Relaxed structures: amorphous Al0.8Ga0.2O1.09N0.27 on GaN

The learned potential PET-MAD made the insulator by melting and quenching. DFT then relaxed each cell, the stacks only partly.

A periodic stack with two interfaces, and hydrogen caps where the channel is cut (Al48Ga132H18N138O72), relaxed in r2SCAN:
408
Lattice="9.5674 5.5237 0 -9.5674 5.5237 0 0 0 47.4605" pbc="T T T"
Ga 1.58 2.756 0.049
Ga 6.386 5.429 0.035
Ga 9.548 5.523 0.035
Ga 4.792 8.226 0.013
Ga 3.202 5.44 0.096
Ga -6.392 5.519 0.098
Ga 1.593 8.28 0.071
N -0.032 1.853 0.624
N 3.195 1.852 0.635
N -4.803 4.549 0.648
N -1.578 4.642 0.557
N -3.21 7.343 0.583
N 3.187 7.316 0.638
N 6.402 7.349 0.635
N 4.776 4.53 0.689
N 1.571 4.587 0.663
N 0.001 7.397 0.676
N -1.551 10.071 0.67
N 1.58 10.129 0.674
Ga -1.589 4.609 2.545
Ga -3.18 1.84 2.576
Ga -0.011 1.846 2.585
Ga 3.198 1.855 2.586
Ga -4.782 4.593 2.599
Ga 1.584 4.604 2.599
Ga 4.785 4.586 2.606
Ga -3.196 7.368 2.555
Ga -0.008 7.371 2.598
Ga 3.191 7.36 2.602
Ga -1.586 10.114 2.596
Ga 1.588 10.128 2.614
N 0 0 3.237
N -4.784 2.762 3.237
N -1.595 2.762 3.237
N 1.595 2.762 3.237
N 4.784 2.762 3.237
N -6.378 5.524 3.237
N -3.189 5.524 3.237
N 0 5.524 3.237
N 3.189 5.524 3.237
N 6.378 5.524 3.237
N -1.595 8.286 3.237
N 1.595 8.286 3.237
Ga 0 0 5.194
Ga -4.784 2.762 5.194
Ga -1.595 2.762 5.194
Ga 1.595 2.762 5.194
Ga 4.784 2.762 5.194
Ga -6.378 5.524 5.194
Ga -3.189 5.524 5.194
Ga 0 5.524 5.194
Ga 3.189 5.524 5.194
Ga 6.378 5.524 5.194
Ga -1.595 8.286 5.194
Ga 1.595 8.286 5.194
N -3.189 1.841 5.835
N 0 1.841 5.835
N 3.189 1.841 5.835
N -7.973 4.603 5.835
N -4.784 4.603 5.835
N -1.595 4.603 5.835
N 1.595 4.603 5.835
N 4.784 4.603 5.835
N 7.973 4.603 5.835
N -3.189 7.365 5.835
N 0 7.365 5.835
N 3.189 7.365 5.835
Ga -3.189 1.841 7.792
Ga 0 1.841 7.792
Ga 3.189 1.841 7.792
Ga -7.973 4.603 7.792
Ga -4.784 4.603 7.792
Ga -1.595 4.603 7.792
Ga 1.595 4.603 7.792
Ga 4.784 4.603 7.792
Ga 7.973 4.603 7.792
Ga -3.189 7.365 7.792
Ga 0 7.365 7.792
Ga 3.189 7.365 7.792
N 0 0 8.432
N -4.784 2.762 8.432
N -1.595 2.762 8.432
N 1.595 2.762 8.432
N 4.784 2.762 8.432
N -6.378 5.524 8.432
N -3.189 5.524 8.432
N 0 5.524 8.432
N 3.189 5.524 8.432
N 6.378 5.524 8.432
N -1.595 8.286 8.432
N 1.595 8.286 8.432
Ga 0 0 10.389
Ga -4.784 2.762 10.389
Ga -1.595 2.762 10.389
Ga 1.595 2.762 10.389
Ga 4.784 2.762 10.389
Ga -6.378 5.524 10.389
Ga -3.189 5.524 10.389
Ga 0 5.524 10.389
Ga 3.189 5.524 10.389
Ga 6.378 5.524 10.389
Ga -1.595 8.286 10.389
Ga 1.595 8.286 10.389
N -3.189 1.841 11.029
N 0 1.841 11.029
N 3.189 1.841 11.029
N -7.973 4.603 11.029
N -4.784 4.603 11.029
N -1.595 4.603 11.029
N 1.595 4.603 11.029
N 4.784 4.603 11.029
N 7.973 4.603 11.029
N -3.189 7.365 11.029
N 0 7.365 11.029
N 3.189 7.365 11.029
H -3.189 1.841 12.049
H 0 1.841 12.049
H 3.189 1.841 12.049
H -7.973 4.603 12.049
H -1.595 4.603 12.049
H 4.784 4.603 12.049
H -3.189 7.365 12.049
H 0 7.365 12.049
H 3.189 7.365 12.049
H -3.189 1.841 16.009
H 0 1.841 16.009
H 3.189 1.841 16.009
H -7.973 4.603 16.009
H -1.595 4.603 16.009
H 4.784 4.603 16.009
H -3.189 7.365 16.009
H 0 7.365 16.009
H 3.189 7.365 16.009
N -3.189 1.841 17.029
N 0 1.841 17.029
N 3.189 1.841 17.029
N -7.973 4.603 17.029
N -4.784 4.603 17.029
N -1.595 4.603 17.029
N 1.595 4.603 17.029
N 4.784 4.603 17.029
N 7.973 4.603 17.029
N -3.189 7.365 17.029
N 0 7.365 17.029
N 3.189 7.365 17.029
Ga 0 0 17.669
Ga -4.784 2.762 17.669
Ga -1.595 2.762 17.669
Ga 1.595 2.762 17.669
Ga 4.784 2.762 17.669
Ga -6.378 5.524 17.669
Ga -3.189 5.524 17.669
Ga 0 5.524 17.669
Ga 3.189 5.524 17.669
Ga 6.378 5.524 17.669
Ga -1.595 8.286 17.669
Ga 1.595 8.286 17.669
N 0 0 19.626
N -4.784 2.762 19.626
N -1.595 2.762 19.626
N 1.595 2.762 19.626
N 4.784 2.762 19.626
N -6.378 5.524 19.626
N -3.189 5.524 19.626
N 0 5.524 19.626
N 3.189 5.524 19.626
N 6.378 5.524 19.626
N -1.595 8.286 19.626
N 1.595 8.286 19.626
Ga -3.189 1.841 20.266
Ga 0 1.841 20.266
Ga 3.189 1.841 20.266
Ga -7.973 4.603 20.266
Ga -4.784 4.603 20.266
Ga -1.595 4.603 20.266
Ga 1.595 4.603 20.266
Ga 4.784 4.603 20.266
Ga 7.973 4.603 20.266
Ga -3.189 7.365 20.266
Ga 0 7.365 20.266
Ga 3.189 7.365 20.266
N -3.189 1.841 22.223
N 0 1.841 22.223
N 3.189 1.841 22.223
N -7.973 4.603 22.223
N -4.784 4.603 22.223
N -1.595 4.603 22.223
N 1.595 4.603 22.223
N 4.784 4.603 22.223
N 7.973 4.603 22.223
N -3.189 7.365 22.223
N 0 7.365 22.223
N 3.189 7.365 22.223
Ga 0 0 22.863
Ga -4.784 2.762 22.863
Ga -1.595 2.762 22.863
Ga 1.595 2.762 22.863
Ga 4.784 2.762 22.863
Ga -6.378 5.524 22.863
Ga -3.189 5.524 22.863
Ga 0 5.524 22.863
Ga 3.189 5.524 22.863
Ga 6.378 5.524 22.863
Ga -1.595 8.286 22.863
Ga 1.595 8.286 22.863
N 0 0 24.82
N -4.784 2.762 24.82
N -1.595 2.762 24.82
N 1.595 2.762 24.82
N 4.784 2.762 24.82
N -6.378 5.524 24.82
N -3.189 5.524 24.82
N 0 5.524 24.82
N 3.189 5.524 24.82
N 6.378 5.524 24.82
N -1.595 8.286 24.82
N 1.595 8.286 24.82
Ga 4.791 4.611 25.444
Ga -3.188 7.361 25.43
Ga -0.004 7.361 25.431
Ga 3.189 7.352 25.449
Ga -3.18 1.844 25.475
Ga -0.002 1.845 25.47
Ga -7.968 4.618 25.499
Ga -4.799 4.622 25.488
Ga -1.592 4.606 25.476
Ga 1.592 4.614 25.462
Ga -6.38 7.36 25.483
Ga -1.594 10.124 25.461
N -3.191 7.349 27.346
N 0 1.869 27.421
N -1.584 4.624 27.434
N 1.585 4.647 27.412
N 4.832 4.633 27.364
N -4.843 4.657 27.448
N 3.192 7.327 27.394
N -0.009 7.37 27.355
N -1.593 10.104 27.401
N -3.164 1.872 27.461
N 3.178 1.875 27.458
N -7.975 4.633 27.478
Ga 1.583 8.279 27.94
Ga -4.801 2.789 27.957
Ga 1.586 2.82 28.015
Ga 4.816 2.789 27.961
Ga -1.61 8.252 27.979
Ga -1.572 2.798 28.087
Ga -3.205 5.541 28.051
Ga 3.23 5.454 28.067
Ga 6.426 5.534 28.07
Ga 9.523 5.535 28.103
Ga 0.007 5.573 28.082
Ga -6.442 5.605 28.275
O -4.401 8.487 29.746
O -1.581 7.885 29.824
O 1.548 7.879 29.769
O 4.431 8.365 29.79
O 1.466 3.025 29.89
O 6.55 5.462 29.923
N -0.214 0.19 29.957
O -1.341 3.022 30.004
N 3.432 5.356 29.989
N -3.253 5.558 29.967
O -0.128 5.734 29.966
N -6.501 5.608 30.263
Al 3.15 7.228 30.327
Ga -4.88 4.59 30.547
Ga 0.077 1.913 30.608
Ga -1.606 4.777 30.617
Al -3.169 7.485 30.635
Al 5.151 4.661 30.68
Al -0.003 7.53 30.734
Al 2.424 4.038 30.984
Ga -8.287 4.926 31.05
Al 7.965 4.813 31.114
O -0.125 9.236 31.451
O -3.005 9.141 31.62
O 3.571 2.861 31.81
Al -6.685 6.777 31.934
O 1.126 1.274 32.001
O 2.929 7.357 31.978
O -4.483 4.304 32.293
O -3.629 6.923 32.303
O 1.669 4.746 32.446
O 0.224 6.976 32.438
O -7.23 4.269 32.535
O -1.502 4.894 32.508
N 4.718 5.075 32.566
O 7.759 5.789 32.662
Al 5.202 3.123 32.779
Al 3.062 5.878 32.883
Al -3.187 5.346 33.047
Ga 1.421 8.281 33.197
Al 0.138 5.422 33.336
Al 6.117 5.796 33.509
Al -5.759 4.545 33.572
O -6.151 6.36 33.616
O 2.503 6.826 34.24
Ga 8.616 5.069 34.372
O -3.88 4.923 34.544
O -4.44 8.349 34.499
N 0.347 9.225 34.543
O 5.535 7.136 34.658
N 6.803 4.891 34.997
Al -5.742 7.338 35.05
N 0.172 5.634 35.147
N -6.181 3.72 35.228
Al 3.807 7.391 35.226
Ga -0.261 7.48 35.525
O -1.075 1.192 35.579
Al -3.172 8.83 35.764
Al 6.757 6.522 35.92
O -2.001 7.615 35.86
Al 1.62 9.701 35.934
Al -4.739 4.589 36
O 3.007 2.991 36.149
O -5.107 6.292 36.327
N -8.074 5.823 36.716
O 1.075 8.17 36.725
Ga 0.065 4.668 36.827
N 3.661 6.304 36.758
O -1.64 4.155 36.917
Al 3.853 4.402 37.008
Ga -0.138 1.155 37.189
Al 2.242 1.829 37.362
N 5.438 3.387 37.362
O -4.314 3.705 37.445
O 0.769 2.857 37.544
Al 2.046 7.006 37.547
O 6.312 6.838 37.571
Al -4.469 7.103 37.749
Al 4.664 7.555 37.983
Al -2.771 4.311 38.148
N 0.896 5.879 38.453
O -3.251 6.043 38.473
O -6.078 7.005 38.635
O 2.999 8.036 38.61
O -1.012 0.604 38.746
O 3.534 4.292 38.805
Al 5.325 3.886 39.175
O -0.971 8.486 39.302
Al 6.806 6.719 39.394
O -2.163 3.55 39.617
Al 2.058 4.929 39.563
Al 0.035 7.166 39.743
O 5.069 7.293 39.689
Al -1.115 10.145 39.727
O 6.618 4.86 39.756
Al -3.047 6.494 40.186
O -4.22 7.916 40.167
Al 3.324 7.645 40.31
Al -5.744 6.838 40.379
O 0.918 3.973 40.503
Al -0.877 4.299 40.548
O -1.316 6.051 40.48
O -4.501 5.564 40.8
O 2.922 5.889 40.769
O 1.358 7.797 40.78
O 7.209 6.739 41.133
O 2.276 1.407 41.24
O -0.161 10.446 41.238
O 3.533 8.811 41.666
Ga 1.075 3.062 42.146
O -0.86 3.442 42.099
Al -8.394 5.816 42.102
Al -4.869 4.52 42.219
Al -2.35 2.519 42.272
Al 6.527 5.435 42.319
Al 3.259 5.449 42.425
O 4.872 5.031 42.468
Al 1.817 8.23 42.471
Al -0.476 9.375 42.766
O -3.404 3.799 42.944
O 2.368 4.023 43.109
N -2.198 9.548 43.092
O 0.6 1.61 43.243
O 0.127 7.749 43.18
N 1.388 9.933 43.222
O -5.334 5.772 43.296
O 2.747 6.909 43.325
O 6.732 6.842 43.431
O -1.609 5.669 43.829
Al -2.498 4.394 44.461
Al -0.65 6.884 44.524
Al -2.914 9.248 44.744
Ga 3.084 3.617 44.843
Al 0.07 1.89 44.936
Al -4.985 6.291 44.873
Al -7.814 4.706 44.969
Al 6.446 6.949 45.107
Ga 3.119 7.125 45.087
N -4.838 8.173 45.32
N -1.665 2.739 45.398
O -1.683 8.106 45.535
O 0.367 0.214 45.643
O 1.492 2.825 45.614
O -3.623 5.288 45.598
O 4.842 7.763 45.61
O 3.191 5.347 45.677
N 6.488 5.266 45.693
O -6.439 5.597 45.698
O 0.408 6.131 45.694
O 2.026 8.564 45.704
Ga -4.78 8.278 47.312
Ga -1.607 2.8 47.363
Ga -3.226 5.495 47.439
Ga 0.059 5.588 47.371
Ga -1.584 8.249 47.411

A periodic stack with two interfaces, and hydrogen caps where the channel is cut (Al48Ga132H18N138O72), relaxed in r2SCAN:
408
Lattice="9.5674 5.5237 0 -9.5674 5.5237 0 0 0 48.0302" pbc="T T T"
Ga 3.202 5.575 0.013
Ga 1.553 8.291 0.017
Ga -4.797 2.796 0.082
Ga -1.572 2.753 0.101
Ga -6.42 5.549 0.098
Ga -1.604 8.273 0.051
N 3.196 1.872 0.622
N -1.573 4.606 0.642
N 1.649 4.595 0.628
N 4.801 4.608 0.552
N 7.947 4.625 0.61
N -4.766 4.654 0.617
N -0.009 7.322 0.634
N -3.204 1.859 0.664
N 0.05 1.862 0.656
N -3.181 7.363 0.678
N 3.17 7.402 0.695
N 1.556 10.12 0.694
Ga 0.017 1.841 2.59
Ga 3.186 1.855 2.579
Ga -4.777 4.614 2.59
Ga -1.588 4.61 2.588
Ga 1.6 4.598 2.575
Ga 4.789 4.604 2.555
Ga 7.969 4.611 2.571
Ga -3.189 7.364 2.604
Ga 0.001 7.354 2.582
Ga 3.18 7.37 2.615
Ga 6.376 7.363 2.608
Ga 1.581 10.122 2.611
N 0 0 3.237
N -4.784 2.762 3.237
N -1.595 2.762 3.237
N 1.595 2.762 3.237
N 4.784 2.762 3.237
N -6.378 5.524 3.237
N -3.189 5.524 3.237
N 0 5.524 3.237
N 3.189 5.524 3.237
N 6.378 5.524 3.237
N -1.595 8.286 3.237
N 1.595 8.286 3.237
Ga 0 0 5.194
Ga -4.784 2.762 5.194
Ga -1.595 2.762 5.194
Ga 1.595 2.762 5.194
Ga 4.784 2.762 5.194
Ga -6.378 5.524 5.194
Ga -3.189 5.524 5.194
Ga 0 5.524 5.194
Ga 3.189 5.524 5.194
Ga 6.378 5.524 5.194
Ga -1.595 8.286 5.194
Ga 1.595 8.286 5.194
N -3.189 1.841 5.835
N 0 1.841 5.835
N 3.189 1.841 5.835
N -7.973 4.603 5.835
N -4.784 4.603 5.835
N -1.595 4.603 5.835
N 1.595 4.603 5.835
N 4.784 4.603 5.835
N 7.973 4.603 5.835
N -3.189 7.365 5.835
N 0 7.365 5.835
N 3.189 7.365 5.835
Ga -3.189 1.841 7.792
Ga 0 1.841 7.792
Ga 3.189 1.841 7.792
Ga -7.973 4.603 7.792
Ga -4.784 4.603 7.792
Ga -1.595 4.603 7.792
Ga 1.595 4.603 7.792
Ga 4.784 4.603 7.792
Ga 7.973 4.603 7.792
Ga -3.189 7.365 7.792
Ga 0 7.365 7.792
Ga 3.189 7.365 7.792
N 0 0 8.432
N -4.784 2.762 8.432
N -1.595 2.762 8.432
N 1.595 2.762 8.432
N 4.784 2.762 8.432
N -6.378 5.524 8.432
N -3.189 5.524 8.432
N 0 5.524 8.432
N 3.189 5.524 8.432
N 6.378 5.524 8.432
N -1.595 8.286 8.432
N 1.595 8.286 8.432
Ga 0 0 10.389
Ga -4.784 2.762 10.389
Ga -1.595 2.762 10.389
Ga 1.595 2.762 10.389
Ga 4.784 2.762 10.389
Ga -6.378 5.524 10.389
Ga -3.189 5.524 10.389
Ga 0 5.524 10.389
Ga 3.189 5.524 10.389
Ga 6.378 5.524 10.389
Ga -1.595 8.286 10.389
Ga 1.595 8.286 10.389
N -3.189 1.841 11.029
N 0 1.841 11.029
N 3.189 1.841 11.029
N -7.973 4.603 11.029
N -4.784 4.603 11.029
N -1.595 4.603 11.029
N 1.595 4.603 11.029
N 4.784 4.603 11.029
N 7.973 4.603 11.029
N -3.189 7.365 11.029
N 0 7.365 11.029
N 3.189 7.365 11.029
H -3.189 1.841 12.049
H 0 1.841 12.049
H 3.189 1.841 12.049
H -7.973 4.603 12.049
H -1.595 4.603 12.049
H 4.784 4.603 12.049
H -3.189 7.365 12.049
H 0 7.365 12.049
H 3.189 7.365 12.049
H -3.189 1.841 16.009
H 0 1.841 16.009
H 3.189 1.841 16.009
H -7.973 4.603 16.009
H -1.595 4.603 16.009
H 4.784 4.603 16.009
H -3.189 7.365 16.009
H 0 7.365 16.009
H 3.189 7.365 16.009
N -3.189 1.841 17.029
N 0 1.841 17.029
N 3.189 1.841 17.029
N -7.973 4.603 17.029
N -4.784 4.603 17.029
N -1.595 4.603 17.029
N 1.595 4.603 17.029
N 4.784 4.603 17.029
N 7.973 4.603 17.029
N -3.189 7.365 17.029
N 0 7.365 17.029
N 3.189 7.365 17.029
Ga 0 0 17.669
Ga -4.784 2.762 17.669
Ga -1.595 2.762 17.669
Ga 1.595 2.762 17.669
Ga 4.784 2.762 17.669
Ga -6.378 5.524 17.669
Ga -3.189 5.524 17.669
Ga 0 5.524 17.669
Ga 3.189 5.524 17.669
Ga 6.378 5.524 17.669
Ga -1.595 8.286 17.669
Ga 1.595 8.286 17.669
N 0 0 19.626
N -4.784 2.762 19.626
N -1.595 2.762 19.626
N 1.595 2.762 19.626
N 4.784 2.762 19.626
N -6.378 5.524 19.626
N -3.189 5.524 19.626
N 0 5.524 19.626
N 3.189 5.524 19.626
N 6.378 5.524 19.626
N -1.595 8.286 19.626
N 1.595 8.286 19.626
Ga -3.189 1.841 20.266
Ga 0 1.841 20.266
Ga 3.189 1.841 20.266
Ga -7.973 4.603 20.266
Ga -4.784 4.603 20.266
Ga -1.595 4.603 20.266
Ga 1.595 4.603 20.266
Ga 4.784 4.603 20.266
Ga 7.973 4.603 20.266
Ga -3.189 7.365 20.266
Ga 0 7.365 20.266
Ga 3.189 7.365 20.266
N -3.189 1.841 22.223
N 0 1.841 22.223
N 3.189 1.841 22.223
N -7.973 4.603 22.223
N -4.784 4.603 22.223
N -1.595 4.603 22.223
N 1.595 4.603 22.223
N 4.784 4.603 22.223
N 7.973 4.603 22.223
N -3.189 7.365 22.223
N 0 7.365 22.223
N 3.189 7.365 22.223
Ga 0 0 22.863
Ga -4.784 2.762 22.863
Ga -1.595 2.762 22.863
Ga 1.595 2.762 22.863
Ga 4.784 2.762 22.863
Ga -6.378 5.524 22.863
Ga -3.189 5.524 22.863
Ga 0 5.524 22.863
Ga 3.189 5.524 22.863
Ga 6.378 5.524 22.863
Ga -1.595 8.286 22.863
Ga 1.595 8.286 22.863
N 0 0 24.82
N -4.784 2.762 24.82
N -1.595 2.762 24.82
N 1.595 2.762 24.82
N 4.784 2.762 24.82
N -6.378 5.524 24.82
N -3.189 5.524 24.82
N 0 5.524 24.82
N 3.189 5.524 24.82
N 6.378 5.524 24.82
N -1.595 8.286 24.82
N 1.595 8.286 24.82
Ga 3.174 1.851 25.447
Ga 4.791 4.608 25.425
Ga 0.007 7.37 25.378
Ga 3.198 7.377 25.444
Ga -3.199 1.854 25.536
Ga -0.002 1.852 25.498
Ga -7.972 4.604 25.453
Ga -4.776 4.595 25.473
Ga -1.599 4.595 25.48
Ga 1.577 4.605 25.494
Ga -3.184 7.342 25.477
Ga -1.597 10.109 25.484
N 4.791 4.605 27.338
N 0.054 7.397 27.258
N 3.144 1.892 27.386
N -7.963 4.616 27.41
N -4.79 4.597 27.396
N -1.588 4.573 27.415
N 3.204 7.382 27.37
N -0.004 1.849 27.476
N 1.532 4.644 27.513
N -3.187 7.277 27.471
N -1.59 10.025 27.465
N -3.219 1.865 27.551
Ga 3.205 5.546 27.912
Ga -6.357 5.561 27.94
Ga -4.773 8.282 27.916
Ga -0.106 5.639 28.03
Ga -1.544 8.098 28.025
Ga 1.608 8.281 27.959
Ga -0.016 11.026 28.008
Ga 6.395 5.495 28.097
Ga -4.855 2.825 28.209
Ga -1.602 2.78 28.168
Ga 1.581 2.801 28.179
Ga -3.179 5.413 28.2
O -1.014 6.568 29.471
O 4.662 2.913 29.743
O -3.354 4.632 29.835
O 3.412 5.623 29.773
O -6.151 5.762 29.763
O 1.368 8.099 29.799
O 6.298 5.249 29.866
O 9.539 5.522 29.869
O 3.871 8.46 29.927
O -1.276 2.794 30.039
N 1.674 2.764 30.205
Al 4.851 4.57 30.439
Ga -6.187 7.404 30.644
Ga 0.083 1.714 30.722
Al 2.843 7.134 30.742
Ga 0.527 9.445 30.796
Al -6.072 4.418 30.913
Al -0.392 6.607 31.144
Ga -2.352 3.973 31.184
Ga 2.219 4.425 31.152
O 1.347 6.059 31.246
O -0.846 8.372 31.603
N -7.702 4.551 31.861
N 3.916 4.237 31.955
O -1.061 5.147 32.002
O -4.95 4.414 32.234
O 3.854 7.058 32.249
O -5.818 6.955 32.333
O -0.255 1.254 32.494
O -2.965 2.756 32.461
O 6.657 5.209 32.739
Al -1.892 9.249 32.9
Al -8.703 5.433 33.114
Al -4.725 2.802 33.168
Ga -2.122 1.3 33.252
Al 4.532 5.518 33.273
Ga 4.417 2.8 33.483
Al -5.773 5.421 33.534
O -2.975 8.062 33.552
Al -0.766 5.158 33.848
O -0.538 10.053 33.845
O -7.424 5.902 34.184
O 0.355 6.454 34.221
O 5.213 6.859 34.317
O -5.58 3.759 34.443
O -2.351 5.314 34.419
N 4.262 4.258 34.56
O -4.927 6.603 34.566
Al -3.205 6.728 34.704
O -0.105 3.805 34.869
O -1.978 1.737 35.091
Al -0.771 10.215 35.621
Al 0.725 7.254 35.714
Al -0.442 2.266 35.809
Al 5.904 6.459 35.945
Ga -7.294 6.388 35.969
O -0.621 8.487 36.015
Al -5.824 3.461 36.144
Al 3.626 4.303 36.228
N 0.314 0.579 36.258
O 7.232 5.078 36.334
O 2.111 5.217 36.339
Al 0.492 4.696 36.373
O -3.215 7.02 36.502
O 2.143 8.092 36.51
N 3.231 2.444 36.82
N -6.017 5.204 36.801
O -0.314 6.218 36.91
O 5.074 7.997 36.924
O 4.993 5.246 37.109
Al -1.604 7.47 37.145
O 0.337 3.146 37.214
Al -4.891 6.733 37.167
Al 6.582 4.614 37.974
Al 0.126 0.142 38.097
Al 1.906 2.795 38.114
Al 1.755 8.305 38.28
O 0.603 9.552 38.37
O -2.204 8.446 38.473
Ga -6.551 5.384 38.619
Al -4.406 2.675 38.735
O 8.018 5.598 38.849
N 1.514 1.129 38.914
O 2.656 4.166 38.995
O -4.893 6.288 39.001
O -2.843 3.13 39.282
N 3.183 9.094 39.294
O 5.529 4.187 39.443
O 1.573 6.894 39.373
O 4.482 6.775 39.546
O 0.087 4.191 39.726
Al 4.063 5.02 39.753
Al 1.462 5.15 39.976
Al -1.352 3.31 40.207
Al -2.882 8.581 40.181
Al 3.01 7.27 40.461
Al 8.347 5.43 40.613
Ga 1.216 1.298 40.817
Al -4.736 6.081 40.837
Al -7.325 4.304 40.922
N -0.649 1.702 41.144
O -3.457 7.248 41.138
N 2.906 5.511 41.204
N -6.633 6.032 41.333
O 0.535 10.397 41.273
N -2.026 9.564 41.443
O -1.677 4.089 41.744
O 2.837 8.416 41.798
N -4.48 4.813 42.265
Al -2.707 5.045 42.825
Al -1.014 2.748 42.885
Al -5.275 3.116 42.909
Al -2.192 8.405 42.866
Al -6.243 5.651 43.141
Al 3.187 5.665 43.052
Al -0.169 10.772 43.057
O -2.137 6.617 43.623
N 4.425 6.946 43.626
O -1.308 1.051 43.709
O 0.482 3.164 43.666
O -8.17 5.697 43.728
O -0.706 9.219 43.756
O 1.619 5.865 43.907
O -2.213 3.795 44.038
O -6.174 4.103 44.048
O -3.537 8.561 44.023
O 3.296 4.12 44.078
O -6.103 6.957 44.278
Al 4.382 2.876 44.599
Al 1.51 4.06 44.687
Al -7.752 6.53 45.257
Al -2.835 7.327 45.285
Al 4.714 6.741 45.393
Al -1.585 1.107 45.461
Ga -1.386 4.483 45.496
Al 1.526 6.527 45.499
Ga -0.143 9.288 45.525
Al 3.044 9.268 45.667
O 1.78 2.652 46.048
N -0.108 0.1 46.093
N 0.303 5.202 46.059
O 6.299 6.07 46.08
N 1.47 8.306 46.069
O -2.742 5.704 46.179
O 3.203 5.964 46.202
O -4.442 7.977 46.195
O -1.579 8.256 46.217
O -1.502 2.714 46.289
O -6.768 5.374 46.321
O 4.472 8.347 46.262
Ga 1.614 2.785 47.929
Ga 0.004 0.033 47.987
Ga 0.046 5.466 47.951
Ga -3.144 5.554 48.008
Ga 6.376 5.569 47.963
Ga -4.75 8.251 47.987
